Relaxed point defects in NaGaP (C2/m)

Each is one defect in a periodic cell, named by the atoms that it adds and removes. Nearby atoms may have rearranged, and its site needn't be the most stable one. Unless it was free, the lattice is the bulk crystal's, which may come from another functional.

One interstitial P atom (Ga18Na18P19, charge +3), loosely relaxed in r2SCAN:
55
Lattice="-4.3601 5.8784 -8.241 4.3601 5.8784 8.241 7.3108 0 -8.2944" pbc="T T T"
Na 0.715 5.849 -12
Na 4.155 4.025 -11.881
Na 4.453 7.836 -11.658
P 2.008 7.838 -10.67
P 1.906 3.908 -10.57
P 5.286 1.956 -10.226
P 5.429 5.806 -9.975
P 5.428 9.864 -9.968
P -1.405 5.888 -9.928
Ga 2.907 5.879 -9.544
Ga 5.436 3.826 -8.663
P 7.066 1.949 -8.629
Ga 6.009 7.833 -8.594
Ga -2.478 5.999 -7.836
Ga 3.09 5.916 -7.156
Ga 3.09 9.755 -7.154
Ga 2.992 1.959 -7.087
Ga 0.056 3.913 -6.986
Ga 0.163 7.838 -6.996
P 4.358 3.912 -6.585
P 4.459 7.833 -6.626
Na 6.399 5.847 -6.264
Na 6.393 9.818 -6.266
P 1.043 5.888 -5.974
Na 6.431 1.949 -5.908
Na -1.186 5.774 -4.642
Na 2.29 4.041 -4.536
Na 2.169 7.842 -4.439
Na 5.077 3.953 -3.761
Na 5.054 7.837 -3.819
Na 8.513 5.766 -3.635
Na 1.048 1.954 -2.695
P 6.264 5.888 -2.328
Na 0.891 5.807 -1.924
Na 0.891 9.864 -1.919
P 2.952 3.905 -1.682
P 2.824 7.835 -1.671
Ga 7.265 3.918 -1.301
Ga 4.343 1.957 -1.155
Ga 7.101 7.836 -1.238
Ga 4.206 5.927 -1.13
Ga 4.207 9.746 -1.133
Ga 9.8 5.966 -0.414
Ga 1.271 7.836 0.303
Ga 1.888 3.802 0.413
Ga 4.416 5.882 1.257
P 1.856 5.814 1.675
P 8.714 5.881 1.657
P 1.855 9.863 1.67
P 2.091 1.958 1.862
P 5.404 3.91 2.269
P 5.324 7.837 2.42
Na 2.841 7.834 3.311
Na 3.177 4.024 3.608
Na 6.655 5.763 3.7

One interstitial P atom (Ga18Na18P19, charge -1), loosely relaxed in r2SCAN:
55
Lattice="-4.3601 5.8784 -8.241 4.3601 5.8784 8.241 7.3108 0 -8.2944" pbc="T T T"
Na 0.673 5.799 -12.049
Na 4.104 7.689 -11.864
Na 4.157 3.966 -11.697
P 1.856 7.789 -10.568
P 1.767 3.878 -10.484
P 5.314 9.775 -10.118
P 5.321 1.934 -9.964
P 5.326 5.815 -10.018
P -1.596 5.847 -9.888
Ga 2.85 5.825 -9.525
Ga 5.933 7.77 -8.744
Ga 6.006 3.858 -8.644
Ga -3.137 5.879 -7.847
Ga 3.044 1.95 -7.162
Ga 3.115 5.877 -7.154
Ga 3.022 9.783 -7.191
Ga 0.034 7.811 -6.949
Ga -0.085 4.067 -6.849
P 4.43 7.845 -6.751
P 4.431 3.885 -6.611
Na 6.434 9.863 -6.591
Na 6.406 5.837 -6.389
Na 6.406 1.905 -6.293
P -2.359 4.547 -6.036
P 1.129 5.932 -5.866
P 8.543 8.381 -5.815
Na 2.257 3.84 -4.542
Na -1.011 6.206 -4.391
Na 2.59 7.85 -4.421
Na 5.839 7.957 -4.266
Na 5.056 3.889 -3.804
Na 8.567 6.102 -3.732
P 6.214 5.896 -2.403
Na 0.813 9.734 -2.144
Na 0.874 5.748 -1.994
Na 0.841 1.931 -1.819
P 2.845 3.851 -1.731
P 2.745 7.8 -1.504
Ga 7.228 3.925 -1.358
Ga 7.2 7.811 -1.297
Ga 4.155 1.913 -1.109
Ga 4.164 5.838 -1.134
Ga 4.086 9.773 -0.992
Ga 10.286 5.861 -0.464
Ga 1.135 7.544 0.34
Ga 1.301 3.787 0.389
Ga 4.298 5.824 1.271
P 8.739 5.864 1.613
P 1.889 1.893 1.738
P 1.853 5.631 1.684
P 5.297 7.844 2.227
P 5.368 3.88 2.377
Na 2.934 3.869 3.467
Na 6.547 5.948 3.738
Na 3.418 7.974 3.969

One interstitial P atom (Ga18Na18P19, charge -3), loosely relaxed in r2SCAN:
55
Lattice="-4.3601 5.8784 -8.241 4.3601 5.8784 8.241 7.3108 0 -8.2944" pbc="T T T"
Na 0.608 5.929 -12.022
Na 4.299 4.027 -11.763
Na 4.354 7.846 -11.781
P 1.905 3.998 -10.618
P 1.986 7.837 -10.642
P -1.539 5.891 -10.058
P 5.4 1.966 -9.985
P 5.492 5.889 -10.02
P 5.491 9.79 -10.017
Ga 2.963 5.864 -9.602
Ga 6.076 3.879 -8.647
Ga 5.955 7.837 -8.54
Ga -3.007 5.977 -7.901
Ga 3.05 1.96 -7.26
Ga 3.113 5.882 -7.243
Ga 3.112 9.792 -7.245
Ga -0.07 3.921 -7.139
Ga 0.014 7.838 -7.111
P 4.362 7.837 -6.708
P 4.427 3.896 -6.637
Na 6.47 1.953 -6.231
P 1.013 5.865 -6.151
Na 6.378 5.763 -5.984
Na 6.374 9.912 -6.006
P 7.651 7.843 -4.831
Na -1.119 5.874 -4.651
Na 2.227 7.833 -4.726
Na 2.132 3.981 -4.578
Na 5.146 7.848 -3.93
Na 4.973 3.863 -3.781
Na 8.67 5.79 -3.512
P 6.265 5.804 -2.385
P 3.032 7.839 -2.169
Na 0.838 1.967 -2.119
P 2.823 3.909 -1.817
Ga 7.321 3.937 -1.365
Na 1.013 6.137 -1.392
Ga 7.271 7.839 -1.441
Na 1.013 9.543 -1.387
Ga 4.183 1.96 -1.254
Ga 4.171 5.922 -1.289
Ga 4.169 9.755 -1.288
Ga 10.434 5.928 -0.41
Ga 1.353 3.827 0.34
Ga 4.291 5.875 1.103
Ga 0.847 7.838 1.274
P 8.784 5.901 1.603
P 1.97 1.963 1.746
P 1.939 5.663 1.697
P 1.938 10.017 1.695
P 5.375 3.93 2.092
P 5.312 7.838 2.195
Na 3.034 7.847 3.515
Na 3.244 3.934 3.593
Na 6.49 5.813 3.663

One interstitial P atom (Ga18Na18P19, charge +2, atomic moments summing to 0.5 μB), loosely relaxed in r2SCAN:
55
Lattice="-4.3601 5.8784 -8.241 4.3601 5.8784 8.241 7.3108 0 -8.2944" pbc="T T T"
Na 0.7 5.838 -11.997
Na 4.208 4.007 -11.846
Na 4.359 7.847 -11.742
P 1.953 7.839 -10.677
P 1.921 3.902 -10.576
P 5.353 1.953 -10.147
P 5.408 5.894 -10.023
P 5.409 9.784 -10.016
P -1.419 5.869 -9.923
Ga 2.901 5.893 -9.549
P 7.091 1.938 -8.608
Ga 5.627 3.927 -8.629
Ga 6.005 7.835 -8.632
Ga -2.692 5.971 -7.885
Ga 3.094 5.915 -7.16
Ga 3.092 9.752 -7.159
Ga 3.022 1.957 -7.097
Ga 0.048 3.914 -6.977
Ga 0.117 7.835 -6.994
P 4.379 3.926 -6.593
P 4.467 7.834 -6.619
Na 6.417 5.872 -6.268
Na 6.417 9.798 -6.258
P 1.044 5.89 -5.973
Na 6.415 1.947 -5.907
Na -1.208 5.832 -4.668
Na 2.292 4.04 -4.539
Na 2.186 7.848 -4.451
Na 5.057 3.968 -3.759
Na 5.066 7.83 -3.804
Na 8.556 5.797 -3.606
Na 1.068 1.948 -2.691
P 6.277 5.89 -2.325
Na 0.877 5.818 -1.92
Na 0.879 9.847 -1.92
P 2.929 3.918 -1.672
P 2.827 7.836 -1.662
Ga 7.258 3.899 -1.306
Ga 7.16 7.838 -1.242
Ga 4.298 1.956 -1.145
Ga 4.207 5.917 -1.124
Ga 4.215 9.755 -1.126
Ga 9.959 5.867 -0.39
Ga 1.272 7.836 0.337
Ga 1.683 3.824 0.376
Ga 4.408 5.883 1.264
P 8.737 5.864 1.648
P 1.87 5.836 1.705
P 1.871 9.839 1.697
P 2.058 1.957 1.828
P 5.401 3.908 2.267
P 5.353 7.836 2.428
Na 2.881 7.846 3.351
Na 3.158 3.971 3.583
Na 6.659 5.76 3.698

One interstitial P atom (Ga18Na18P19, charge -2, atomic moments summing to 0.5 μB), relaxed in r2SCAN:
55
Lattice="-4.3601 5.8784 -8.241 4.3601 5.8784 8.241 7.3108 0 -8.2944" pbc="T T T"
Na 0.587 5.919 -12.015
Na 4.328 7.834 -11.788
Na 4.371 3.963 -11.684
P 1.965 7.84 -10.658
P 1.93 3.982 -10.635
P 5.426 1.963 -9.958
P -1.548 5.879 -10.001
P 5.49 5.897 -10.022
P 5.49 9.778 -10.019
Ga 2.963 5.872 -9.618
Ga 6.073 3.894 -8.634
Ga 5.927 7.834 -8.561
Ga -3.031 5.962 -7.889
Ga 3.1 5.873 -7.254
Ga 3.098 9.804 -7.256
Ga 3.065 1.96 -7.236
Ga -0.043 3.904 -7.127
Ga 0.015 7.839 -7.109
P 4.351 7.839 -6.724
P 4.424 3.899 -6.643
Na 6.455 1.957 -6.198
P 1.006 5.864 -6.152
Na 6.342 9.912 -6.055
Na 6.343 5.767 -6.034
P 7.672 7.848 -4.897
Na -1.137 5.893 -4.659
Na 2.223 7.836 -4.731
Na 2.113 4.014 -4.537
Na 5.136 7.851 -3.937
Na 4.947 3.882 -3.775
Na 8.742 5.845 -3.446
P 6.292 5.826 -2.403
P 3.031 7.839 -2.168
Na 0.862 1.965 -2.135
P 2.817 3.92 -1.763
Na 1.001 6.122 -1.461
Na 1.003 9.55 -1.456
Ga 7.324 3.933 -1.382
Ga 7.278 7.841 -1.403
Ga 4.179 5.946 -1.285
Ga 4.176 9.734 -1.283
Ga 4.184 1.96 -1.241
Ga 10.429 5.909 -0.395
Ga 1.332 3.837 0.35
Ga 4.32 5.893 1.113
Ga 0.859 7.834 1.175
P 8.782 5.9 1.598
P 1.959 1.96 1.716
P 1.937 5.687 1.732
P 1.933 9.987 1.735
P 5.368 3.935 2.093
P 5.349 7.839 2.221
Na 3.071 7.844 3.49
Na 3.225 3.902 3.586
Na 6.476 5.793 3.703

Na in place of one Ga atom (Ga17Na19P18, charge -1, atomic moments summing to 0.5 μB), relaxed in r2SCAN:
54
Lattice="-4.3601 5.8784 -8.241 4.3601 5.8784 8.241 7.3108 0 -8.2944" pbc="T T T"
Na 0.82 5.875 -12.108
Na 4.243 3.862 -11.756
Na 4.244 7.893 -11.757
P 1.91 3.911 -10.535
P 1.91 7.842 -10.537
P -1.377 5.877 -10.342
P 5.378 1.96 -10.071
P 5.377 9.796 -10.071
P 5.38 5.878 -10.027
Ga 2.918 5.877 -9.516
Ga 6.034 3.925 -8.661
Ga 6.034 7.831 -8.66
Na -2.527 5.871 -7.8
Ga 3.13 1.96 -7.193
Ga 3.129 9.795 -7.193
Ga 3.069 5.877 -7.126
Ga -0.084 3.906 -6.978
Ga -0.084 7.847 -6.979
P 4.454 3.911 -6.622
P 4.454 7.844 -6.621
Na 6.505 1.94 -6.363
Na 6.504 9.813 -6.36
Na 6.419 5.876 -6.213
P 0.978 5.877 -5.922
Na -1.403 5.876 -4.758
Na 2.159 3.867 -4.493
Na 2.158 7.886 -4.494
Na 5.031 3.86 -3.797
Na 5.032 7.892 -3.797
Na 8.537 5.878 -3.624
P 6.238 5.877 -2.381
Na 0.849 5.878 -2.061
Na 0.882 1.869 -1.926
Na 0.882 9.885 -1.932
P 2.795 3.894 -1.66
P 2.795 7.861 -1.66
Ga 7.27 3.922 -1.331
Ga 7.27 7.832 -1.331
Ga 4.143 1.89 -1.163
Ga 4.142 5.877 -1.179
Ga 4.143 9.865 -1.162
Ga 10.168 5.878 -0.51
Ga 1.309 3.914 0.446
Ga 1.309 7.84 0.446
Ga 4.365 5.877 1.189
P 8.847 5.877 1.58
P 1.886 5.877 1.707
P 1.949 2.201 2.033
P 1.949 9.549 2.036
P 5.396 3.916 2.177
P 5.398 7.837 2.176
Na 6.678 5.877 3.519
Na 3.199 4.047 3.616
Na 3.204 7.706 3.619

Na in place of one P atom (Ga18Na19P17, charge +2), relaxed in r2SCAN:
54
Lattice="-4.3601 5.8784 -8.241 4.3601 5.8784 8.241 7.3108 0 -8.2944" pbc="T T T"
Na 0.842 5.878 -12.029
Na 4.328 4.008 -11.768
Na 4.328 7.749 -11.768
P 1.963 3.921 -10.512
P 1.963 7.835 -10.513
P 5.385 1.95 -10.016
P 5.437 5.878 -9.994
P 5.385 9.807 -10.015
P -1.485 5.878 -9.852
Ga 3.045 5.878 -9.511
Ga 5.972 3.872 -8.619
Ga 5.972 7.884 -8.619
Ga -3.086 5.878 -7.869
Na 0.727 5.878 -7.898
Ga 3.117 1.935 -7.122
Ga -0.175 3.414 -7.095
Ga 3.342 5.878 -7.063
Ga -0.175 8.343 -7.095
Ga 3.117 9.821 -7.122
P 4.525 3.896 -6.582
P 4.525 7.861 -6.582
Na 6.472 1.951 -6.188
Na 6.472 9.806 -6.188
Na 6.449 5.878 -6.11
Na -0.906 5.879 -5.029
Na 2.166 4.134 -4.712
Na 2.166 7.623 -4.712
Na 5.043 3.891 -3.762
Na 5.043 7.864 -3.762
Na 8.574 5.878 -3.491
P 6.252 5.878 -2.314
Na 0.856 1.965 -2.188
Na 0.856 9.791 -2.188
P 2.793 3.955 -1.767
Na 0.833 5.878 -1.813
P 2.793 7.801 -1.767
Ga 4.148 2.065 -1.269
Ga 7.287 3.946 -1.271
Ga 7.287 7.81 -1.271
Ga 4.148 9.691 -1.269
Ga 4.172 5.878 -1.153
Ga 10.373 5.878 -0.407
Ga 1.223 3.892 0.427
Ga 1.223 7.865 0.427
Ga 4.331 5.879 1.259
P 1.874 5.878 1.737
P 8.855 5.878 1.655
P 1.916 1.969 1.778
P 1.916 9.787 1.778
P 5.383 3.99 2.408
P 5.383 7.767 2.408
Na 2.977 3.976 3.548
Na 2.977 7.781 3.549
Na 6.771 5.878 3.782

Na in place of one P atom (Ga18Na19P17, charge +4), relaxed in r2SCAN:
54
Lattice="-4.3601 5.8784 -8.241 4.3601 5.8784 8.241 7.3108 0 -8.2944" pbc="T T T"
Na 1.095 6.005 -12.363
Na 4.194 3.904 -11.796
Na 4.188 7.94 -11.765
P 1.809 3.967 -10.655
P 1.819 7.888 -10.489
P 5.307 5.903 -10.079
P 5.463 9.828 -10.087
P 5.318 2.002 -10.035
Ga 2.924 5.881 -9.553
Na 0.012 5.684 -9.009
Ga 5.923 3.991 -8.683
Ga 5.98 7.828 -8.713
Ga -3.175 6.001 -7.679
Ga 3.146 9.716 -7.294
Ga 3.025 1.974 -7.165
Ga 3.036 5.877 -7.17
Ga -0.246 7.717 -6.924
Ga 0.023 3.748 -6.778
P 4.356 3.936 -6.666
P 4.414 7.809 -6.698
Na 6.336 2.064 -6.5
Na 6.411 9.696 -6.337
Na 6.393 5.881 -6.243
P 0.926 5.831 -5.988
Na -1.428 5.886 -4.719
Na 2.153 7.878 -4.62
Na 2.273 3.931 -4.502
Na 5.112 3.913 -3.903
Na 5.007 7.839 -3.897
Na 8.573 5.865 -3.615
P 6.234 5.893 -2.383
Na 0.756 5.965 -2.158
Na 0.872 1.908 -2.02
P 2.785 7.902 -1.75
P 2.719 4.044 -1.651
Na 0.934 9.963 -1.625
Ga 7.331 3.997 -1.416
Ga 7.267 7.824 -1.368
Ga 4.15 5.92 -1.204
Ga 4.268 2.499 -1.022
Ga 4.667 8.925 -0.849
Ga 10.181 5.903 -0.555
Ga 1.17 4.013 0.408
Ga 1.234 7.806 0.35
Ga 4.288 5.908 1.227
P 8.807 5.858 1.455
P 1.882 5.919 1.748
P 1.924 9.815 1.673
P 1.778 2.067 1.892
P 5.319 3.837 1.868
P 5.423 7.677 2.487
Na 6.794 5.555 3.544
Na 2.989 7.834 3.534
Na 3.237 3.974 3.562

Na in place of one P atom (Ga18Na19P17, charge -2), relaxed in r2SCAN:
54
Lattice="-4.3601 5.8784 -8.241 4.3601 5.8784 8.241 7.3108 0 -8.2944" pbc="T T T"
Na 0.668 5.846 -11.945
Na 4.24 4 -11.801
Na 4.313 7.643 -11.675
P 1.913 3.887 -10.51
P 1.965 7.765 -10.497
P 5.497 1.958 -10.012
P 5.451 5.798 -9.969
P 5.41 9.767 -10.039
P -1.541 5.862 -9.854
Ga 3.024 5.787 -9.333
Ga 6.085 7.812 -8.662
Ga 6.082 3.87 -8.568
Ga -3.09 5.789 -7.753
Na 0.62 6.425 -7.576
Ga 3.159 1.942 -7.172
Ga 3.099 9.76 -7.125
Ga 3.255 5.911 -6.831
Ga -0.101 3.889 -6.74
P 4.615 3.882 -6.662
P 4.625 7.907 -6.657
Na 6.459 1.849 -6.178
Na 6.487 5.943 -6.164
P -2.494 7.552 -6.189
Na 6.436 9.865 -6.098
Na 2.18 4.071 -5.004
Na -0.882 5.825 -4.726
Na 2.138 7.524 -4.595
Na 5.29 3.879 -3.939
Na 4.985 7.821 -3.746
Na 8.704 5.932 -3.46
P 3.012 3.989 -2.491
P 6.328 5.88 -2.337
Na 0.885 9.736 -2.085
Na 1.003 2.152 -1.779
Na 0.944 5.661 -1.695
P 2.801 7.781 -1.632
Ga 4.065 2.119 -1.485
Ga 7.3 3.896 -1.287
Ga 4.137 5.737 -1.269
Ga 7.348 7.82 -1.313
Ga 4.191 9.711 -0.972
Ga 10.41 5.838 -0.403
Ga 1.236 7.786 0.413
Ga 3.599 2.989 0.733
Ga 1.342 3.937 0.745
Ga 4.3 5.818 1.196
P 8.799 5.855 1.649
P 1.802 9.665 1.756
P 1.922 6.008 1.982
P 5.385 7.718 2.176
P 5.344 3.818 2.316
Na 2.993 3.847 3.563
Na 3.222 7.917 3.664
Na 6.514 5.873 3.779

Na in place of one P atom (Ga18Na19P17, charge +3, atomic moments summing to 0.4 μB), relaxed in r2SCAN:
54
Lattice="-4.3601 5.8784 -8.241 4.3601 5.8784 8.241 7.3108 0 -8.2944" pbc="T T T"
Na 1.132 5.981 -12.392
Na 4.193 3.895 -11.795
Na 4.189 7.929 -11.809
P 1.803 3.968 -10.652
P 1.829 7.878 -10.576
P 5.302 5.9 -10.098
P 5.413 9.814 -10.069
P 5.304 1.987 -10.029
Ga 2.903 5.899 -9.571
Na -0.115 5.705 -9.024
Ga 5.925 3.983 -8.699
Ga 5.96 7.82 -8.709
Ga -3.137 5.966 -7.818
Ga 3.012 1.979 -7.157
Ga 3.042 5.892 -7.194
Ga 3.105 9.751 -7.242
Ga -0.147 7.826 -6.933
Ga -0.008 3.78 -6.782
P 4.357 3.943 -6.688
P 4.413 7.82 -6.689
Na 6.359 2.056 -6.504
Na 6.405 9.73 -6.398
Na 6.39 5.881 -6.248
P 0.933 5.864 -6.023
Na -1.419 5.887 -4.77
Na 2.185 7.826 -4.551
Na 2.259 3.984 -4.521
Na 5.099 3.915 -3.923
Na 5.037 7.841 -3.896
Na 8.563 5.86 -3.597
P 6.228 5.876 -2.392
Na 0.867 1.89 -2.061
Na 0.746 5.945 -2.099
P 2.729 4.023 -1.682
P 2.806 7.84 -1.708
Na 0.911 9.9 -1.737
Ga 7.307 3.98 -1.37
Ga 7.248 7.808 -1.361
Ga 4.182 5.889 -1.146
Ga 4.32 2.516 -1.042
Ga 4.661 8.947 -0.839
Ga 10.211 5.893 -0.523
Ga 1.188 3.983 0.389
Ga 1.233 7.793 0.37
Ga 4.329 5.88 1.279
P 8.78 5.883 1.486
P 1.902 9.794 1.693
P 1.82 2.029 1.798
P 1.881 5.889 1.752
P 5.373 3.888 2.145
P 5.408 7.723 2.496
Na 2.971 7.821 3.517
Na 3.16 3.96 3.577
Na 6.828 5.674 3.641

Na in place of one P atom (Ga18Na19P17, charge -1, atomic moments summing to 0.5 μB), relaxed in r2SCAN:
54
Lattice="-4.3601 5.8784 -8.241 4.3601 5.8784 8.241 7.3108 0 -8.2944" pbc="T T T"
Na 0.679 5.849 -11.958
Na 4.27 3.995 -11.782
Na 4.335 7.648 -11.685
P 1.938 3.902 -10.503
P 1.972 7.772 -10.512
P 5.487 1.951 -9.995
P 5.486 5.814 -9.963
P 5.4 9.768 -10.006
P -1.546 5.878 -9.862
Ga 3.032 5.818 -9.404
Ga 6.071 3.865 -8.559
Ga 6.054 7.832 -8.612
Ga -3.094 5.811 -7.751
Na 0.596 6.393 -7.634
Ga 3.161 1.926 -7.16
Ga 3.076 9.76 -7.115
Ga -0.089 3.77 -6.874
Ga 3.259 5.87 -6.941
P 4.599 3.884 -6.647
P 4.561 7.867 -6.604
Na 6.461 1.852 -6.165
P -2.484 7.568 -6.193
Na 6.479 5.931 -6.134
Na 6.445 9.822 -6.108
Na 2.19 4.067 -5.009
Na -0.864 5.807 -4.773
Na 2.157 7.538 -4.616
Na 5.295 3.886 -3.931
Na 5.003 7.825 -3.719
Na 8.678 5.922 -3.445
P 3.011 4.008 -2.497
P 6.32 5.88 -2.305
Na 0.868 9.753 -2.092
Na 0.991 2.17 -1.782
P 2.8 7.799 -1.653
Na 0.971 5.674 -1.641
Ga 4.067 2.141 -1.493
Ga 7.293 3.898 -1.272
Ga 4.132 5.748 -1.265
Ga 7.35 7.817 -1.293
Ga 4.172 9.742 -1.075
Ga 10.404 5.837 -0.386
Ga 1.255 7.829 0.47
Ga 3.625 2.99 0.739
Ga 1.34 3.908 0.758
Ga 4.266 5.8 1.198
P 8.807 5.838 1.658
P 1.854 9.718 1.801
P 1.906 6.002 1.983
P 5.377 7.721 2.187
P 5.335 3.834 2.333
Na 2.991 3.855 3.58
Na 3.208 7.877 3.671
Na 6.525 5.882 3.785

Ga in place of one Na atom (Ga19Na17P18, charge +2), loosely relaxed in r2SCAN:
54
Lattice="-4.3601 5.8784 -8.241 4.3601 5.8784 8.241 7.3108 0 -8.2944" pbc="T T T"
Na 0.64 5.876 -12.003
Na 4.575 4.212 -11.594
Na 4.574 7.541 -11.592
P 1.951 3.913 -10.593
P 1.95 7.841 -10.593
P 5.403 1.979 -9.997
P -1.555 5.875 -9.976
P 5.403 9.774 -9.998
Ga 2.684 5.877 -9.567
P 5.174 5.877 -9.346
Ga 6.048 3.794 -8.476
Ga 6.047 7.96 -8.475
Ga -3.11 5.877 -7.948
Ga 0.044 3.773 -7.162
Ga 3.531 5.876 -7.162
Ga 0.043 7.979 -7.161
Ga 3.107 1.929 -7.128
Ga 3.107 9.824 -7.127
P 4.512 3.839 -6.488
P 1.121 5.877 -6.507
P 4.51 7.913 -6.487
Na 6.54 1.919 -5.956
Na 6.485 5.876 -6.038
Na 6.539 9.836 -5.957
Ga -1.088 5.877 -5.317
Na 2.126 4.042 -4.608
Na 2.123 7.71 -4.607
Na 4.969 3.932 -3.685
Na 4.969 7.821 -3.684
Na 8.68 5.876 -3.444
P 6.293 5.876 -2.328
Na 0.83 1.963 -2.236
Na 0.556 5.875 -2.161
Na 0.83 9.788 -2.241
P 2.747 3.976 -1.741
P 2.746 7.777 -1.74
Ga 4.097 1.997 -1.288
Ga 7.317 3.928 -1.282
Ga 7.316 7.824 -1.283
Ga 4.098 9.754 -1.288
Ga 4.173 5.877 -1.162
Ga 10.376 5.875 -0.398
Ga 1.302 3.94 0.323
Ga 1.301 7.811 0.322
Ga 4.354 5.876 1.235
P 8.857 5.877 1.631
P 1.999 1.872 1.726
P 1.89 5.876 1.703
P 1.999 9.881 1.725
P 5.355 3.923 2.295
P 5.356 7.829 2.293
Na 2.933 3.876 3.427
Na 2.936 7.878 3.426
Na 6.622 5.876 3.673

Ga in place of one Na atom (Ga19Na17P18, charge -2), loosely relaxed in r2SCAN:
54
Lattice="-4.3601 5.8784 -8.241 4.3601 5.8784 8.241 7.3108 0 -8.2944" pbc="T T T"
Na 0.014 5.867 -12.153
Na 4.308 3.901 -11.763
Na 4.306 7.838 -11.764
P 1.863 3.967 -10.731
P 1.861 7.775 -10.735
P 5.418 2.012 -10.075
P 5.416 9.729 -10.077
P 5.398 5.871 -10.03
P -1.466 5.872 -9.694
Ga 2.882 5.872 -9.627
Ga 6.027 3.907 -8.659
Ga 6.026 7.836 -8.659
Ga -3.024 5.872 -7.787
Ga 3.16 1.941 -7.222
Ga 3.103 5.868 -7.215
Ga 3.163 9.802 -7.224
Ga 0.047 3.842 -6.964
Ga 0.046 7.902 -6.965
P 4.475 3.923 -6.638
P 4.471 7.815 -6.638
Na 6.486 5.87 -6.225
Na 6.436 1.892 -6.07
Na 6.432 9.843 -6.072
P 1.009 5.873 -6.023
Na -1.28 5.869 -4.755
Na 2.196 3.941 -4.508
Na 2.196 7.809 -4.509
Na 5.007 3.948 -3.791
Na 5.005 7.801 -3.789
Na 8.759 5.869 -3.509
P 6.328 5.874 -2.406
Na 0.881 1.865 -2.002
Na 0.858 5.868 -1.986
Na 0.881 9.886 -2.003
P 2.849 3.913 -1.688
P 2.847 7.831 -1.688
Ga 7.299 3.852 -1.38
Ga 7.301 7.892 -1.378
Ga 4.225 5.872 -1.173
Ga 4.235 1.95 -1.123
Ga 4.234 9.793 -1.122
Ga 10.421 5.869 -0.47
Ga 1.295 3.918 0.398
Ga 1.294 7.822 0.398
Ga 4.459 5.873 1.229
P 8.884 5.873 1.447
P 1.963 5.87 1.72
P 1.953 2.004 1.819
P 1.952 9.737 1.819
P 5.563 3.999 2.327
P 5.562 7.746 2.332
Na 3.205 3.974 3.534
Na 3.205 7.759 3.539
Ga 5.657 5.873 4.052

Ga in place of one Na atom (Ga19Na17P18, charge +1, atomic moments summing to 0.5 μB), relaxed in r2SCAN:
54
Lattice="-4.3601 5.8784 -8.241 4.3601 5.8784 8.241 7.3108 0 -8.2944" pbc="T T T"
Na 0.676 5.878 -11.992
Na 4.487 4.143 -11.675
Na 4.487 7.612 -11.675
P 1.971 3.926 -10.586
P 1.972 7.827 -10.585
P 5.401 1.977 -10.007
P 5.402 9.777 -10.004
P -1.53 5.877 -9.932
P 5.38 5.876 -9.686
Ga 2.885 5.876 -9.519
Ga 6.01 3.871 -8.539
Ga 6.011 7.881 -8.539
Ga -3.12 5.875 -7.931
Ga 3.106 1.94 -7.146
Ga 0.042 3.834 -7.059
Ga 3.201 5.877 -7.112
Ga 0.042 7.919 -7.06
Ga 3.105 9.812 -7.145
P 4.46 3.889 -6.544
P 4.461 7.864 -6.544
Na 6.483 1.948 -6.058
Na 6.441 5.875 -6.142
Na 6.483 9.803 -6.057
P 0.955 5.877 -6.018
Ga -1.355 5.877 -5.257
Na 2.246 3.907 -4.559
Na 2.245 7.849 -4.559
Na 5.05 3.925 -3.723
Na 5.049 7.823 -3.723
Na 8.665 5.874 -3.48
Na 0.707 5.877 -2.369
P 6.304 5.875 -2.329
Na 0.846 1.968 -2.146
Na 0.847 9.787 -2.145
P 2.812 3.945 -1.716
P 2.812 7.807 -1.716
Ga 7.311 3.915 -1.297
Ga 7.31 7.837 -1.299
Ga 4.172 1.968 -1.208
Ga 4.192 5.876 -1.166
Ga 4.172 9.784 -1.207
Ga 10.356 5.879 -0.413
Ga 1.29 3.951 0.312
Ga 1.291 7.803 0.312
Ga 4.366 5.877 1.229
P 8.845 5.876 1.625
P 1.93 1.919 1.729
P 1.892 5.877 1.688
P 1.931 9.833 1.732
P 5.364 3.94 2.299
P 5.366 7.814 2.299
Na 2.968 3.891 3.436
Na 2.97 7.86 3.438
Na 6.618 5.877 3.719

Ga in place of one Na atom (Ga19Na17P18, charge -1, atomic moments summing to 0.4 μB), relaxed in r2SCAN:
54
Lattice="-4.3601 5.8784 -8.241 4.3601 5.8784 8.241 7.3108 0 -8.2944" pbc="T T T"
Na 0.009 5.87 -12.153
Na 4.313 3.912 -11.757
Na 4.309 7.828 -11.759
P 1.878 3.958 -10.721
P 1.877 7.786 -10.722
P 5.424 2.006 -10.057
P 5.422 9.735 -10.058
P 5.415 5.873 -10.041
P -1.462 5.872 -9.718
Ga 2.894 5.872 -9.626
Ga 6.04 3.92 -8.654
Ga 6.041 7.825 -8.654
Ga -3.048 5.871 -7.816
Ga 3.169 1.943 -7.224
Ga 3.128 5.872 -7.219
Ga 3.17 9.799 -7.223
Ga 0.052 3.881 -6.975
Ga 0.052 7.861 -6.973
P 4.488 3.92 -6.643
P 4.49 7.822 -6.642
Na 6.49 5.868 -6.171
Na 6.428 1.891 -6.047
P 1.051 5.87 -5.997
Na 6.432 9.849 -6.046
Na -1.277 5.867 -4.78
Na 2.22 3.909 -4.499
Na 2.22 7.825 -4.499
Na 5.028 3.948 -3.795
Na 5.028 7.798 -3.795
Na 8.778 5.87 -3.49
P 6.331 5.873 -2.406
Na 0.888 1.903 -1.957
Na 0.879 5.867 -2.012
Na 0.885 9.844 -1.965
P 2.865 3.916 -1.68
P 2.862 7.828 -1.682
Ga 7.295 3.861 -1.374
Ga 7.297 7.884 -1.374
Ga 4.239 5.873 -1.179
Ga 4.245 1.963 -1.132
Ga 4.243 9.78 -1.133
Ga 10.411 5.87 -0.458
Ga 1.298 3.926 0.393
Ga 1.298 7.817 0.392
Ga 4.442 5.872 1.215
P 8.88 5.871 1.451
P 1.963 5.871 1.728
P 1.932 1.98 1.788
P 1.933 9.762 1.786
P 5.541 3.992 2.314
P 5.539 7.752 2.312
Na 3.155 3.929 3.501
Na 3.151 7.814 3.499
Ga 5.464 5.875 4.058
